Relaxed structures from a DFT study of these cases:
- an O vacancy with added 2 H near the interface of amorphous Al2O3 on amorphous InGa3Zn2O8
- an O vacancy near the interface of amorphous Al2O3 on amorphous InGa3Zn2O8

They can include metastable forms and reference structures, such as a clean host or a free molecule. Learned potentials proposed many of the starting structures, and made any amorphous part.

A periodic cell (Al52Ga30H2In10O157Zn20, charge +2), relaxed in r2SCAN:
271
Lattice="11 0 0 0 11 0 0 0 25.3497" pbc="T T T"
Ga 8.356 3.877 0.213
O 7.85 9.382 0.239
O 0.287 9.92 0.283
In 2.517 3.913 0.421
Zn 7.477 0.315 0.639
Zn 3.612 0.688 0.659
O 5.619 7.217 0.798
Ga 5.539 5.235 0.948
Ga 9.586 9.105 0.909
Ga 3.429 7.351 1.015
O 8.95 5.443 1.136
O 5.796 3.191 1.209
O 3.684 5.479 1.178
In 10.971 6.193 1.199
O 1.51 7.733 1.206
O 8.98 2.805 1.614
O 0.399 1.015 1.744
O 3.006 2.301 1.67
Zn 10.927 2.897 1.67
O 3.311 10.127 1.738
Zn 1.464 9.709 1.879
O 9.006 10.543 2.146
O 6.273 0.351 2.167
O 0.79 4.493 2.321
O 9.872 7.791 2.308
Ga 6.024 2.087 2.614
Zn 8.309 6.413 2.713
O 6.013 5.488 2.797
O 3.926 7.841 2.817
Ga 10.327 0.391 3.103
O 7.275 7.992 3.128
Zn 8.655 3.665 3.249
Ga 5.634 7.271 3.276
Ga 2.815 1.994 3.439
In 7.311 10.012 3.422
Ga 3.88 9.885 3.452
O 0.4 9.838 3.598
O 4.638 2.527 3.874
Zn 4.761 4.563 3.882
O 0.984 6.751 3.933
Ga 10.724 8.084 3.919
O 7.241 2.429 3.986
Ga 1.298 4.846 4.056
O 2.868 0.342 4.157
O 10.013 1.803 4.273
O 8.751 5.244 4.254
Zn 2.82 7.173 4.375
O 5.45 9.861 4.404
O 1.765 2.959 4.567
O 3.136 5.233 4.725
O 8.567 10.677 4.99
O 3.023 8.928 5.131
Zn 1.615 10.301 5.122
Ga 8.322 1.522 5.226
O 5.272 7.261 5.172
Ga 5.506 2.449 5.558
O 5.878 4.28 5.607
O 10.064 8.024 5.617
Zn 10.749 2.922 5.755
O 0.56 4.714 5.806
Ga 4.755 8.903 5.944
In 7.844 4.963 6.114
O 6.702 1.257 6.313
O 8.825 2.932 6.412
Zn 4.846 5.912 6.403
In 2.464 3.853 6.504
Zn 10.75 6.338 6.477
In 9.146 9.564 6.658
O 0.568 10.305 6.716
O 4.053 2.405 6.751
O 4.737 10.345 7.132
O 7.182 9.067 7.275
O 0.92 2.505 7.425
O 9.194 5.761 7.427
O 1.262 7.072 7.474
Ga 6.548 10.798 7.542
Zn 1.499 0.676 7.661
O 6.391 5.81 7.726
O 3.665 5.096 7.77
Ga 0.856 8.783 7.796
O 4.325 7.88 7.852
O 8.588 0.32 8.111
In 7.699 2.55 8.296
Ga 4.423 1.708 8.411
Zn 2.804 6.759 8.615
O 10.105 9.035 8.563
Ga 5.328 4.542 8.695
In 6.346 7.705 8.736
Ga 3.93 9.605 8.717
O 3.069 0.578 8.803
O 6.053 0.995 8.917
O 2.101 9.274 9.01
Ga 0.274 2.737 9.183
Zn 9.226 5.268 9.23
O 0.175 0.852 9.621
O 4.442 3.121 9.623
O 9.522 3.265 9.552
Ga 9.57 10.845 9.637
O 1.58 3.906 9.798
O 5.501 9.426 9.776
O 7.99 7.067 9.942
Ga 9.629 7.932 10.009
O 5.227 5.835 10.141
O 10.516 6.366 10.253
Zn 1.863 10.969 10.29
H 6.074 5.735 10.602
Zn 6.071 0.047 10.686
O 2.567 6.872 10.713
Ga 3.038 3.229 10.794
O 8.208 0.707 10.861
O 9.797 9.488 11.045
In 0.997 5.365 11.28
O 3.016 9.849 11.338
O 2.343 1.66 11.455
H 8.443 0.306 11.715
In 9.169 2.701 11.689
Ga 4.221 6.383 11.782
Zn 7.83 6.384 11.86
O 3.376 4.607 12.028
Ga 2.248 8.365 11.969
O 5.207 1.059 12.077
O 0.004 3.585 12.068
O 8.131 4.517 12.082
O 5.956 7.005 12.287
Zn 3.579 0.212 12.594
O 10.205 1.088 12.793
Ga 1 1.516 12.777
Ga 9.857 9.093 12.9
O 8.426 7.896 12.962
O 0.625 8.303 12.955
O 3.432 7.493 13.1
O 0.738 5.654 13.33
Ga 6.115 1.924 13.386
O 1.865 0.015 13.503
O 7.966 2.16 13.538
Ga 6.627 8.291 13.503
O 5.927 3.74 13.604
O 6.549 10.098 13.717
Zn 4.036 4.144 13.772
Al 7.786 4.12 13.8
Al 0.17 4.078 13.881
O 1.373 2.763 14.011
Al 0.734 7.086 14.301
O 9.505 4.03 14.54
O 9.723 10.045 14.455
Ga 9.432 0.962 14.597
O 7.476 5.654 14.727
Al 3.729 7.542 14.927
O 4.177 5.725 15.018
O 5.493 1.405 15.097
O 5.755 7.642 15.069
O 3.394 9.363 15.109
Al 2.007 10.494 15.161
O 10.317 7.316 15.279
Al 6.46 10.885 15.278
O 2.074 6.86 15.36
O 3.284 3.453 15.516
Al 5.866 5.81 15.599
Al 8.757 6.529 15.699
O 10.547 1.934 15.847
Al 1.498 2.527 15.803
O 0.814 4.315 15.794
O 8.05 0.423 15.873
Al 2.519 5.159 15.864
O 2.322 0.977 16.041
Al 9.971 9.015 15.986
O 0.702 9.665 16.048
O 8.281 8.25 16.078
Al 4.795 2.728 16.173
Al 9.825 3.594 16.359
O 5.85 4.147 16.44
O 5.77 9.834 16.485
Al 6.62 8.247 16.727
Al 4.104 9.417 16.758
O 8.137 2.896 16.932
O 9.018 5.21 16.882
O 4.075 7.685 16.983
O 6.72 6.401 17.144
Al 7.359 4.447 17.349
Al 8.021 1.238 17.465
O 2.631 5.316 17.605
O 4.372 1.981 17.667
O 1.606 2.61 17.749
O 2.945 10.235 17.67
Al 1.198 9.653 17.785
Al 2.745 1.065 17.924
Al 2.918 6.997 18.14
O 10.25 9.149 18.084
O 10.381 3.503 18.172
O 1.465 7.986 18.24
O 6.597 0.642 18.316
Al 1.276 4.36 18.379
O 9.43 0.845 18.46
Al 10.986 1.841 18.533
O 6.91 8.568 18.451
O 0.967 0.255 18.572
O 0.199 5.754 18.585
Al 7.323 6.864 18.919
Al 9.538 5.085 18.95
Al 10.825 7.46 18.957
O 7.588 4.812 19.065
O 9.07 6.894 19.057
Al 5.207 1.593 19.217
Al 9.531 10.281 19.336
Al 6.454 10.095 19.383
O 4.798 9.384 19.638
O 3.463 0.978 19.677
O 3.541 6.821 19.76
O 6.039 2.946 20.128
O 1.981 4.266 20.076
O 6.042 6.472 20.084
O 0.551 1.939 20.239
O 8.04 10.103 20.218
Al 1.07 0.188 20.47
Al 6.221 4.733 20.528
O 5.793 0.494 20.617
Al 4.985 7.862 20.628
O 2.182 9.77 20.584
O 9.861 4.732 20.671
O 0.253 7.527 20.678
Al 3.859 10.504 20.669
Al 3.026 5.529 20.826
O 10.522 10.359 20.761
Al 1.395 3.052 21.252
O 4.456 4.646 21.407
Al 6.652 1.846 21.478
Al 0.118 5.854 21.538
Al 1.805 8.176 21.528
O 6.323 8.617 21.614
O 1.874 6.279 21.923
O 3.672 8.204 21.883
Al 7.694 9.592 21.887
O 8.333 2.37 21.958
O 7.264 4.907 22.032
Al 8.949 4.232 22.139
O 1.091 0.44 22.266
O 2.773 2.474 22.26
O 0.494 4.007 22.387
O 4.001 10.945 22.48
Al 10.71 10.203 22.583
Al 4.212 3.423 22.669
O 9.182 9.077 22.715
O 7.195 0.123 22.85
O 5.702 2.483 22.844
O 9.857 6.046 22.779
Al 2.57 0.843 23.037
O 0.906 8.861 23.035
Al 8.539 1.393 23.451
Al 6.651 5.786 23.451
O 5.079 6.415 23.505
Al 9.315 7.493 23.545
Al 4.279 7.933 23.487
Al 5.465 10.813 23.513
O 10.033 0.499 23.876
O 9.323 3.763 23.933
Al 0.087 3.991 24.061
O 7.651 7.129 24.059
O 5.45 9.16 24.159
O 4.108 3.507 24.435
O 2.165 0.572 24.695
O 2.958 8.041 24.654
Al 5.762 2.619 24.76
O 6.69 4.59 24.83
Al 1.134 8.415 24.776
O 5.205 0.872 24.905
O 7.59 1.949 24.859
O 0.981 5.188 24.984
O 10.341 7.728 24.985
O 0.568 2.624 25.082
Al 6.635 8.203 25.077
Al 0.455 0.776 25.216

A periodic cell (Al52Ga30H2In10O157Zn20, charge +4), relaxed in HSE06:
271
Lattice="11 0 0 0 11 0 0 0 25.3497" pbc="T T T"
Ga 8.351 3.835 0.161
O 7.813 9.342 0.222
O 0.3 9.862 0.253
In 2.587 3.88 0.355
Zn 7.261 0.247 0.486
Zn 3.603 0.658 0.673
O 5.601 7.175 0.671
Ga 9.582 9.079 0.868
Ga 5.574 5.232 0.957
O 8.94 5.41 1.025
Ga 3.462 7.307 0.994
O 3.713 5.434 1.128
In 10.962 6.154 1.133
O 5.841 3.198 1.193
O 1.528 7.67 1.176
O 9.158 2.748 1.427
Zn 0.112 2.848 1.583
O 0.454 0.951 1.702
O 3.018 2.308 1.686
O 3.329 10.095 1.764
Zn 1.483 9.649 1.857
O 9.07 10.437 2.137
O 6.379 0.421 2.217
O 9.915 7.736 2.269
O 0.717 4.517 2.366
Ga 6.143 2.159 2.637
Zn 8.301 6.393 2.591
O 6.003 5.514 2.821
O 3.937 7.761 2.813
Ga 10.375 0.324 3.054
Zn 8.97 3.582 3.065
O 7.289 7.933 3.115
Ga 5.636 7.295 3.405
In 7.35 9.959 3.352
Ga 2.881 1.992 3.461
Ga 3.86 9.862 3.485
O 0.461 9.811 3.609
O 4.725 2.539 3.908
O 7.427 2.599 3.916
Zn 4.748 4.572 3.885
Ga 10.713 8.098 3.89
O 8.988 5.197 4.037
Ga 1.275 4.829 4.078
O 2.915 0.354 4.186
O 10.08 1.771 4.213
O 0.956 6.758 4.185
O 5.485 9.682 4.315
Zn 2.861 7.159 4.416
O 1.788 2.939 4.581
O 3.113 5.194 4.706
O 8.617 10.661 4.882
Ga 8.35 1.484 5.1
O 3.043 8.95 5.121
Zn 1.637 10.363 5.213
O 5.227 7.203 5.267
Ga 5.494 2.42 5.626
O 9.981 8.021 5.581
Zn 0.011 2.672 5.724
O 6.002 4.253 5.653
In 8.023 4.63 5.696
O 0.526 4.65 5.851
Ga 4.772 8.93 5.971
O 6.753 1.212 6.159
Zn 0.01 6.457 6.279
O 8.925 2.828 6.402
In 2.466 3.936 6.534
Zn 5.085 5.806 6.515
In 9.152 9.608 6.598
O 0.495 10.425 6.738
O 4.105 2.602 6.831
H 8.598 6.77 6.955
O 4.736 10.565 6.966
O 8.993 5.906 7.122
O 7.141 9.021 7.144
O 1.092 2.497 7.515
O 1.199 7.22 7.615
Ga 6.523 10.797 7.551
O 3.526 5.33 7.72
O 4.314 8.17 7.828
Ga 0.844 8.951 7.826
O 8.576 0.163 8.005
O 6.32 5.664 8.13
Zn 1.517 0.607 8.315
In 8.218 2.197 8.307
Ga 4.547 2.076 8.512
O 10.105 9.133 8.633
Ga 3.983 9.955 8.594
O 6.286 1.539 8.71
Zn 2.808 7.059 8.754
In 6.207 7.835 8.779
O 2.143 9.725 8.834
Ga 0.223 2.965 9.122
Ga 4.843 5.088 9.059
Zn 8.941 5.503 9.077
O 3.471 0.791 9.168
O 9.459 3.603 9.187
O 5.8 9.943 9.38
O 0.015 1.131 9.585
Ga 9.639 10.875 9.642
O 4.38 3.455 9.76
O 1.44 4.099 9.941
O 7.896 7.234 9.861
O 4.655 6.614 10.034
Ga 9.56 8.062 10.066
O 10.266 6.415 10.21
O 8.347 1.093 10.421
Zn 6.478 0.421 10.5
O 2.164 7.191 10.811
Ga 2.896 3.466 10.922
O 9.678 9.591 11.099
Zn 3.578 0.512 11.159
In 0.799 5.63 11.288
O 3.529 9.667 11.541
O 2.328 1.879 11.584
Zn 7.543 6.556 11.717
In 9.271 2.247 11.827
Ga 4.095 6.654 11.806
O 5.369 1.064 11.908
H 9.113 4.677 12.025
O 3.384 4.843 12.047
O 10.523 3.828 12.065
O 8.127 4.74 12.136
Ga 2.124 8.622 12.122
O 5.843 7.121 12.4
Ga 1.175 1.22 12.919
O 10.321 0.865 12.952
O 8.357 7.962 12.951
O 0.478 8.302 12.991
Ga 9.782 9.18 12.95
O 3.304 7.584 13.213
Ga 6.078 1.902 13.347
O 0.706 5.63 13.348
Zn 4.293 9.862 13.321
O 7.95 2.152 13.496
O 1.913 10.675 13.481
O 5.94 3.726 13.552
Zn 4.101 4.293 13.739
Ga 6.666 8.208 13.684
Al 7.736 4.119 13.827
O 1.162 2.696 13.941
Al 0.044 4.069 13.858
O 6.204 10.012 13.862
Al 0.705 7.076 14.323
O 9.413 4.032 14.597
O 9.591 9.977 14.584
Ga 9.418 0.861 14.728
O 7.415 5.634 14.78
O 5.403 1.399 15.042
O 3.516 9.36 15.034
O 4.143 5.75 15.095
Al 3.69 7.572 15.123
O 5.755 7.603 15.206
Al 2.104 10.389 15.25
O 10.281 7.232 15.308
O 3.224 3.45 15.404
O 2.017 6.844 15.425
Al 6.277 10.874 15.435
Al 1.407 2.519 15.741
O 0.754 4.279 15.75
Al 5.824 5.784 15.685
Al 8.739 6.444 15.731
Al 2.454 5.117 15.833
O 7.907 0.427 15.882
O 2.25 0.992 15.936
O 10.476 1.904 15.902
Al 9.96 8.911 16.038
O 0.702 9.554 16.014
Al 4.701 2.718 16.127
O 8.26 8.158 16.121
Al 9.75 3.551 16.392
O 5.799 4.096 16.441
O 5.713 9.756 16.648
Al 6.633 8.188 16.79
O 8.966 5.161 16.943
O 8.085 2.86 16.981
O 3.97 7.664 17.078
O 6.665 6.325 17.231
Al 7.295 4.397 17.389
Al 7.951 1.2 17.503
O 2.846 10.226 17.464
O 4.335 1.925 17.614
O 2.571 5.221 17.578
Al 4.274 9.318 17.57
O 1.562 2.564 17.701
Al 1.143 9.596 17.746
Al 2.69 1.047 17.838
O 10.206 9.096 18.049
Al 2.785 6.88 18.135
O 10.37 3.474 18.176
O 1.421 7.966 18.302
O 6.558 0.573 18.359
O 9.414 0.813 18.408
Al 1.214 4.297 18.363
O 0.92 0.194 18.529
Al 10.962 1.794 18.484
O 6.872 8.471 18.527
O 0.177 5.728 18.566
Al 9.521 5.046 18.939
Al 7.293 6.764 18.98
Al 10.78 7.414 18.991
O 7.549 4.743 19.108
O 9.038 6.838 19.096
Al 5.171 1.515 19.183
Al 9.552 10.278 19.3
O 4.64 9.334 19.364
Al 6.455 9.96 19.541
O 3.4 0.908 19.594
O 3.511 6.738 19.724
O 1.955 4.224 20.048
O 6.007 6.38 20.141
O 0.542 1.888 20.191
O 6.031 2.804 20.155
O 8.087 10.203 20.213
Al 1.074 0.145 20.426
Al 6.194 4.607 20.537
Al 4.916 7.769 20.518
O 5.637 0.355 20.585
O 2.183 9.733 20.558
O 9.875 4.688 20.652
O 0.222 7.458 20.705
O 10.55 10.279 20.719
Al 3.848 10.489 20.653
Al 3.017 5.454 20.817
Al 1.394 2.99 21.205
O 6.286 8.803 21.189
O 4.434 4.537 21.371
Al 6.662 1.655 21.51
Al 0.136 5.781 21.547
Al 1.782 8.144 21.5
O 3.694 8.216 21.798
Al 7.688 9.623 21.847
O 8.336 2.329 21.901
O 1.897 6.257 21.909
O 7.255 4.832 22.018
Al 8.928 4.175 22.061
O 1.061 0.408 22.229
O 2.755 2.404 22.223
O 0.545 3.982 22.349
Al 10.695 10.174 22.546
O 3.95 10.907 22.472
Al 4.214 3.309 22.619
O 7.087 0.104 22.726
O 9.151 9.043 22.678
O 5.682 2.362 22.83
O 9.858 5.935 22.808
Al 2.528 0.792 23.016
O 0.894 8.829 23.009
O 5.082 6.41 23.336
Al 6.633 5.745 23.402
Al 4.254 7.902 23.425
Al 8.759 1.679 23.506
Al 9.324 7.443 23.493
Al 5.432 10.811 23.458
O 9.368 3.537 23.85
O 10.061 0.504 23.867
O 7.636 7.114 23.946
Al 0.134 3.92 24.014
O 5.489 9.114 23.998
O 4.128 3.425 24.387
O 2.969 8.012 24.624
O 2.195 0.49 24.679
Al 5.778 2.582 24.731
Al 1.142 8.385 24.749
O 7.575 1.955 24.814
O 6.696 4.575 24.787
O 5.265 0.789 24.942
O 10.332 7.695 24.942
O 0.673 2.559 25.006
O 0.984 5.103 24.982
Al 6.63 8.168 24.986
Al 0.484 0.707 25.189

A periodic cell (Al52Ga30H2In10O157Zn20, charge +3, net moment 1 μB), relaxed in HSE06:
271
Lattice="11 0 0 0 11 0 0 0 25.3497" pbc="T T T"
Ga 8.338 3.874 0.188
O 7.818 9.343 0.195
O 0.289 9.869 0.247
In 2.564 3.882 0.359
Zn 7.314 0.253 0.508
O 5.576 7.183 0.638
Zn 3.594 0.665 0.671
Ga 5.555 5.238 0.941
Ga 9.571 9.076 0.874
O 8.925 5.452 1.035
Ga 3.451 7.317 0.979
O 3.695 5.442 1.109
O 5.826 3.196 1.181
In 10.953 6.166 1.154
O 1.518 7.681 1.165
O 9.119 2.794 1.462
Zn 0.071 2.856 1.605
O 0.425 0.959 1.69
O 2.998 2.309 1.678
O 3.314 10.1 1.751
Zn 1.468 9.661 1.857
O 9.039 10.46 2.111
O 6.346 0.399 2.191
O 9.904 7.751 2.282
O 0.712 4.52 2.366
Ga 6.118 2.139 2.619
Zn 8.291 6.383 2.649
O 5.996 5.528 2.785
O 3.929 7.774 2.786
Ga 10.349 0.33 3.049
Zn 8.924 3.576 3.142
O 7.27 7.959 3.074
Ga 5.626 7.303 3.374
In 7.331 9.978 3.372
Ga 2.869 2.002 3.458
Ga 3.851 9.87 3.473
O 0.445 9.827 3.601
O 4.706 2.539 3.882
O 7.386 2.545 3.906
Zn 4.761 4.577 3.873
Ga 10.711 8.111 3.903
Ga 1.274 4.83 4.082
O 8.9 5.194 4.116
O 0.947 6.759 4.146
O 2.898 0.357 4.167
O 10.072 1.793 4.172
O 5.466 9.709 4.326
Zn 2.848 7.156 4.384
O 1.775 2.939 4.578
O 3.113 5.197 4.683
O 8.64 10.665 4.871
Ga 8.36 1.49 5.109
O 3.019 8.949 5.089
O 5.21 7.22 5.222
Zn 1.633 10.375 5.212
Ga 5.504 2.438 5.595
O 5.97 4.271 5.599
O 10.001 8.049 5.596
Zn 10.977 2.691 5.743
O 0.536 4.66 5.85
In 7.997 4.651 5.85
Ga 4.727 8.919 5.968
O 6.74 1.204 6.127
Zn 10.979 6.449 6.302
O 8.977 2.821 6.365
In 2.464 3.9 6.532
Zn 5.03 5.828 6.467
In 9.176 9.646 6.623
O 4.113 2.566 6.808
O 0.55 10.413 6.77
O 4.718 10.524 6.994
H 8.615 6.771 7.128
O 9.068 5.923 7.212
O 7.173 9.07 7.187
O 1.106 2.468 7.508
Ga 6.519 10.819 7.493
O 1.211 7.186 7.608
O 3.535 5.284 7.71
O 4.308 8.115 7.784
Ga 0.858 8.913 7.845
O 8.643 0.251 7.984
O 6.322 5.723 8.018
Zn 1.528 0.548 8.324
In 8.11 2.307 8.325
Ga 4.538 2.002 8.483
O 10.108 9.117 8.616
Ga 3.986 9.885 8.631
O 6.226 1.335 8.716
Zn 2.827 6.998 8.728
In 6.212 7.816 8.778
O 2.156 9.632 8.89
Ga 4.916 5.039 8.997
Ga 0.283 2.9 9.14
O 3.423 0.757 9.157
Zn 9.02 5.411 9.156
O 9.546 3.528 9.336
O 5.709 9.797 9.496
O 0.081 1.077 9.641
Ga 9.631 10.903 9.625
O 4.443 3.41 9.72
O 1.499 4.069 9.937
O 7.916 7.193 9.855
O 4.702 6.537 10.017
Ga 9.565 8.049 10.048
O 10.306 6.42 10.247
Zn 6.467 0.312 10.515
O 8.319 1.033 10.463
O 2.215 7.121 10.809
Ga 2.97 3.452 10.894
Zn 3.568 0.493 11.141
O 9.691 9.575 11.084
In 0.826 5.57 11.292
O 2.374 1.895 11.603
O 3.5 9.659 11.562
Zn 7.553 6.552 11.705
In 9.287 2.275 11.757
Ga 4.115 6.617 11.784
O 5.366 1.026 11.923
O 3.432 4.812 12.047
O 10.546 3.846 12.092
H 9.137 4.688 12.053
Ga 2.141 8.554 12.086
O 8.149 4.74 12.151
O 5.85 7.104 12.394
O 10.343 0.915 12.93
Ga 1.194 1.252 12.915
Ga 9.787 9.172 12.923
O 8.354 7.96 12.958
O 0.505 8.314 12.993
O 3.316 7.548 13.21
Ga 6.101 1.887 13.334
Zn 4.25 9.917 13.335
O 0.749 5.631 13.364
O 7.981 2.149 13.493
O 1.956 10.74 13.518
O 5.959 3.71 13.559
Zn 4.114 4.275 13.746
Ga 6.651 8.215 13.66
Al 7.751 4.111 13.831
Al 0.06 4.08 13.868
O 6.188 10.012 13.861
O 1.182 2.716 13.959
Al 0.728 7.085 14.32
O 9.599 9.995 14.55
O 9.427 4.053 14.609
Ga 9.417 0.891 14.68
O 7.42 5.625 14.789
O 5.416 1.401 15.044
O 3.507 9.353 15.047
O 4.148 5.744 15.099
Al 3.697 7.567 15.107
O 5.76 7.603 15.199
O 10.291 7.245 15.292
Al 2.108 10.405 15.263
O 3.233 3.451 15.419
O 2.025 6.85 15.442
Al 6.287 10.875 15.429
Al 5.829 5.786 15.683
Al 8.752 6.447 15.717
Al 1.411 2.524 15.751
O 0.76 4.284 15.78
Al 2.465 5.119 15.839
O 7.919 0.426 15.872
O 10.477 1.911 15.897
O 2.257 1.001 15.969
Al 9.96 8.929 16.006
O 0.695 9.573 16.018
Al 4.712 2.716 16.128
O 8.271 8.162 16.118
Al 9.762 3.559 16.392
O 5.802 4.099 16.448
O 5.718 9.76 16.644
Al 6.638 8.191 16.78
O 8.973 5.173 16.946
O 8.092 2.867 16.975
O 3.983 7.661 17.081
O 6.667 6.33 17.23
Al 7.302 4.404 17.383
Al 7.96 1.204 17.488
O 2.844 10.226 17.475
O 4.341 1.929 17.619
O 2.577 5.225 17.586
Al 4.274 9.319 17.557
O 1.561 2.572 17.718
Al 1.137 9.602 17.75
Al 2.692 1.053 17.846
Al 2.788 6.887 18.13
O 10.209 9.102 18.058
O 10.368 3.481 18.181
O 1.421 7.971 18.3
O 6.567 0.58 18.353
O 9.415 0.821 18.409
Al 1.21 4.307 18.358
O 0.919 0.2 18.536
Al 10.963 1.801 18.488
O 6.876 8.477 18.519
O 0.174 5.738 18.564
Al 9.519 5.055 18.937
Al 7.291 6.771 18.974
Al 10.776 7.425 18.986
O 7.549 4.747 19.104
O 9.035 6.845 19.102
Al 5.178 1.519 19.181
Al 9.551 10.286 19.301
O 4.64 9.339 19.358
Al 6.455 9.965 19.532
O 3.4 0.916 19.598
O 3.506 6.747 19.725
O 1.939 4.237 20.053
O 6.002 6.384 20.132
O 0.534 1.895 20.198
O 6.035 2.806 20.157
O 8.084 10.208 20.211
Al 1.069 0.153 20.429
Al 6.193 4.611 20.531
Al 4.913 7.774 20.513
O 5.637 0.358 20.578
O 2.178 9.74 20.557
Al 3.846 10.492 20.649
O 9.872 4.696 20.651
O 0.221 7.465 20.701
O 10.544 10.289 20.723
Al 3.011 5.461 20.815
Al 1.381 3.002 21.21
O 6.285 8.803 21.181
O 4.427 4.538 21.36
Al 6.661 1.658 21.516
Al 0.131 5.791 21.545
Al 1.777 8.153 21.498
O 3.69 8.229 21.792
Al 7.68 9.63 21.844
O 8.335 2.341 21.91
O 1.892 6.264 21.91
O 7.251 4.841 22.013
Al 8.926 4.191 22.065
O 1.058 0.415 22.23
O 2.747 2.417 22.223
O 0.528 3.989 22.357
Al 10.688 10.186 22.549
O 3.945 10.917 22.466
Al 4.208 3.32 22.62
O 7.07 0.108 22.717
O 9.144 9.054 22.677
O 5.679 2.378 22.828
O 9.848 5.948 22.8
Al 2.525 0.803 23.015
O 0.884 8.836 23.005
O 5.07 6.41 23.306
Al 6.623 5.752 23.395
Al 4.247 7.904 23.419
Al 8.763 1.709 23.521
Al 9.314 7.454 23.495
Al 5.423 10.816 23.461
O 10.056 0.521 23.866
O 9.352 3.559 23.865
O 7.624 7.122 23.934
Al 0.12 3.938 24.024
O 5.481 9.117 23.987
O 4.116 3.436 24.385
O 2.956 8.018 24.608
O 2.182 0.507 24.675
Al 5.767 2.577 24.733
Al 1.128 8.39 24.748
O 7.569 1.951 24.82
O 6.69 4.59 24.785
O 5.24 0.799 24.93
O 10.323 7.7 24.941
O 0.652 2.576 25.014
O 0.97 5.123 24.985
Al 6.624 8.178 24.981
Al 0.474 0.719 25.192
